Relaxed surfaces of HfMgLu2As4 (I4/mmm)

Miller indices refer to the conventional cell with roughly a = 5.6 Å, c = 11.2 Å. A slab's termination, or an adsorbate's site, needn't be the most stable one. Unless it was free, the lattice is the bulk crystal's, which may come from another functional.

A (100) slab (16 As, 4 Hf, 8 Lu and 4 Mg atoms), relaxed in r2SCAN:
32
Lattice="5.5628 0 0 0 11.2536 0 0 0 23.5843" pbc="T T F"
As 2.781 0 7.497
As 0 2.677 7.498
As 0 8.577 7.498
As 2.781 5.627 7.57
Lu 2.781 2.793 7.676
Lu 2.781 8.46 7.676
Mg 0 5.627 7.816
Hf 0 0 7.916
Mg 2.781 0 10.269
Hf 2.781 5.627 10.253
Lu 0 2.842 10.362
As 2.781 2.908 10.413
As 2.781 8.346 10.413
Lu 0 8.412 10.362
As 0 0 10.484
As 0 5.627 10.501
As 2.781 0 13.083
As 2.781 5.627 13.1
As 0 2.719 13.172
Lu 2.781 2.785 13.222
As 0 8.535 13.172
Lu 2.781 8.468 13.222
Hf 0 0 13.331
Mg 0 5.627 13.315
Hf 2.781 5.627 15.668
Mg 2.781 0 15.768
Lu 0 2.833 15.908
Lu 0 8.42 15.908
As 0 0 16.014
As 2.781 2.95 16.087
As 0 5.627 16.088
As 2.781 8.304 16.087

A (001) slab (12 As, 3 Hf, 6 Lu and 3 Mg atoms), relaxed in r2SCAN with the first 8 atoms held:
24
Lattice="5.5628 0 0 0 5.5628 0 0 0 29.4036" pbc="T T F"
As 2.781 2.781 13.247
Lu 2.781 0 13.343
Lu 0 2.781 13.343
As 0 0 13.44
Hf 0 0 16.157
As 2.781 0 16.157
As 0 2.781 16.157
Mg 2.781 2.781 16.157
As 0 0 7.38
Lu 2.781 0 7.815
Lu 0 2.781 7.815
As 2.781 2.781 7.791
Mg 0 0 10.25
As 2.781 0 10.535
As 0 2.781 10.535
Hf 2.781 2.781 10.531
As 0 0 18.845
Lu 2.781 0 18.99
Lu 0 2.781 18.99
As 2.781 2.781 19.046
Mg 0 0 21.596
Hf 2.781 2.781 21.627
As 2.781 0 21.876
As 0 2.781 21.876
